Relaxed surfaces of SbSn3As2 (P-3m1)

Miller indices refer to the conventional cell with roughly a = 4.1 Å, c = 10.2 Å. A slab's termination, or an adsorbate's site, needn't be the most stable one. Unless it was free, the lattice is the bulk crystal's, which may come from another functional.

A (01-12) slab (10 As, 5 Sb and 15 Sn atoms), relaxed in r2SCAN+rVV10:
30
Lattice="4.139 0 0 0 12.432 0 0 0 26.1641" pbc="T T F"
Sb 0 12.369 7.075
Sn 2.07 2.215 7.214
As 0 4.237 7.299
As 0 8.313 7.333
Sn 2.07 6.256 7.389
Sn 2.07 10.246 7.468
Sn 0 4.273 10.045
Sb 2.07 2.063 10.107
As 2.07 6.275 10.136
Sn 0 8.292 10.124
Sn 0 12.308 10.09
As 2.07 10.316 10.205
Sn 2.07 6.343 13.036
Sn 2.07 1.926 13.128
Sb 0 4.134 13.082
As 0 8.326 13.103
Sn 2.07 10.35 13.082
As 0 12.374 13.061
As 2.07 1.993 16.028
As 2.07 10.384 15.959
Sn 0 12.408 16.04
Sn 0 3.995 16.12
Sb 2.07 6.205 16.057
Sn 0 8.393 16.074
Sn 2.07 10.454 18.696
Sn 2.07 2.013 18.775
As 0 12.387 18.831
As 0 4.032 18.865
Sn 2.07 6.054 18.95
Sb 0 8.331 19.089

A (01-13) slab (20 As, 10 Sb and 30 Sn atoms), relaxed in r2SCAN+rVV10 with the first 24 atoms held:
60
Lattice="4.139 0 0 0 29.5837 0 0 0 26.5865" pbc="T T F"
Sn 2.07 2.132 11.028
Sn 0 16.924 11.028
Sb 0 0 11.545
Sb 2.07 14.792 11.545
Sn 0 12.66 12.063
Sn 2.07 27.451 12.063
As 2.07 10.689 12.409
As 0 25.481 12.409
Sn 0 8.699 12.776
Sn 2.07 23.491 12.776
As 2.07 6.709 13.143
As 0 21.501 13.143
Sn 0 4.738 13.489
Sn 2.07 19.53 13.489
Sb 2.07 2.606 14.006
Sb 0 17.398 14.006
Sn 0 0.474 14.524
Sn 2.07 15.266 14.524
As 0 13.295 14.87
As 2.07 28.087 14.87
Sn 2.07 11.305 15.237
Sn 0 26.097 15.237
As 0 9.315 15.604
As 2.07 24.107 15.604
Sn 0 7.507 7.201
As 0 20.161 7.45
As 2.07 5.708 7.574
Sn 0 3.546 7.991
Sn 2.07 18.512 8.046
As 2.07 1.529 8.319
As 0 16.261 8.307
Sn 2.07 14.391 8.712
Sn 0 29.167 8.688
Sb 0 12.128 8.837
Sb 2.07 26.896 9.014
Sn 2.07 10.185 9.722
Sn 0 24.885 9.735
As 0 8.195 9.905
Sn 0 20.909 10.012
As 2.07 22.913 10.066
Sn 2.07 6.137 10.278
As 0 4.172 10.693
As 2.07 18.877 10.795
Sn 0 22.351 15.682
Sn 2.07 7.333 16.012
Sb 0 5.199 16.556
Sn 2.07 2.943 16.901
Sb 2.07 19.887 16.921
Sn 0 17.511 16.963
As 0 1.011 17.235
As 2.07 15.714 17.291
Sn 0 13.681 17.604
Sn 2.07 28.574 17.582
As 2.07 11.764 18.002
As 0 26.384 17.977
Sn 0 9.889 18.307
Sb 0 21.38 18.327
Sn 2.07 24.574 18.315
Sb 2.07 7.719 18.984
Sn 0 5.704 19.436

A (01-11) slab (20 As, 10 Sb and 30 Sn atoms), relaxed in r2SCAN+rVV10:
60
Lattice="4.139 0 0 0 21.5415 0 0 0 31.1809" pbc="T T F"
Sn 0 4.854 7.2
As 2.07 6.653 7.673
As 0 17.583 7.901
Sn 0 8.641 8.373
Sb 0 0.002 8.536
Sb 2.07 10.852 8.532
Sn 2.07 19.193 8.548
Sn 2.07 2.036 9.439
Sn 0 12.856 9.376
As 0 3.988 9.826
As 2.07 14.891 10.108
Sn 2.07 6.013 10.361
Sn 0 16.735 10.454
As 0 7.898 11.038
As 2.07 18.787 11.267
Sn 2.07 9.894 11.409
Sn 0 20.684 11.461
Sb 2.07 1.23 12.195
Sb 0 12.004 12.166
Sn 0 3.381 12.743
Sn 2.07 14.135 12.708
As 2.07 5.257 13.292
As 0 16.071 13.432
Sn 0 7.19 13.946
Sn 2.07 17.94 14.044
As 2.07 9.142 14.372
As 0 19.931 14.487
Sn 0 11.009 15.055
Sn 2.07 0.213 15.165
Sb 0 2.386 15.59
Sb 2.07 13.157 15.59
Sn 2.07 4.559 16.016
Sn 0 15.305 16.126
As 0 6.383 16.694
As 2.07 17.171 16.809
Sn 2.07 8.373 17.137
Sn 0 19.124 17.235
As 0 10.242 17.749
As 2.07 21.057 17.889
Sn 0 1.39 18.438
Sn 2.07 12.178 18.473
Sb 2.07 3.542 18.986
Sb 0 14.31 19.015
Sn 0 5.629 19.72
Sn 2.07 16.419 19.771
As 2.07 7.527 19.914
As 0 18.415 20.143
Sn 0 9.578 20.726
Sn 2.07 20.3 20.82
As 2.07 11.422 21.073
As 0 0.784 21.355
Sn 2.07 2.736 21.742
Sn 0 13.457 21.805
Sb 0 4.77 22.645
Sn 2.07 7.12 22.632
Sb 2.07 15.461 22.649
Sn 0 17.672 22.808
As 0 8.73 23.28
As 2.07 19.66 23.508
Sn 0 21.46 23.981

A (12-32) slab (16 As, 8 Sb and 24 Sn atoms), relaxed in r2SCAN+rVV10 with the first 24 atoms held:
48
Lattice="10.9509 0 0 3.1288 10.512 0 0 0 23.5193" pbc="T T F"
Sb 3.129 0.698 9.796
Sn 5.475 2.593 9.758
As 7.822 4.26 9.781
Sn 10.169 5.954 9.796
As 12.515 7.649 9.811
Sn 3.911 9.316 9.834
Sb 10.169 1.048 11.105
Sn 1.564 2.942 11.067
As 3.911 4.609 11.09
Sn 6.258 6.304 11.105
As 8.604 7.998 11.12
Sn 10.951 9.665 11.143
Sb 6.258 1.397 12.414
Sn 8.604 3.291 12.376
As 10.951 4.958 12.399
Sn 2.347 6.653 12.414
As 4.693 8.347 12.429
Sn 7.04 10.014 12.452
Sb 2.347 1.746 13.723
Sn 4.693 3.641 13.685
As 7.04 5.308 13.708
Sn 9.386 7.002 13.723
As 11.733 8.697 13.739
Sn 3.129 10.364 13.761
Sb 3.29 10.325 7.078
Sn 2.32 2.002 7.328
As 4.684 3.545 7.311
As 9.426 6.967 7.332
Sn 6.997 5.319 7.415
Sn 11.694 8.667 7.423
Sb 7.009 0.383 8.434
Sn 9.588 1.985 8.419
As 11.723 3.906 8.611
Sn 3.241 5.494 8.585
As 5.512 7.329 8.635
Sn 7.928 8.836 8.615
Sn 11.627 4.12 14.905
As 3.092 5.627 14.884
Sn 5.363 7.463 14.934
As 7.832 9.051 14.909
Sn 6.838 0.459 15.1
Sb 9.417 2.062 15.085
Sn 7.861 4.29 16.096
Sn 12.559 7.637 16.104
Sn 3.156 0.443 16.191
As 10.129 5.99 16.188
As 3.921 9.412 16.208
Sb 5.314 2.632 16.442
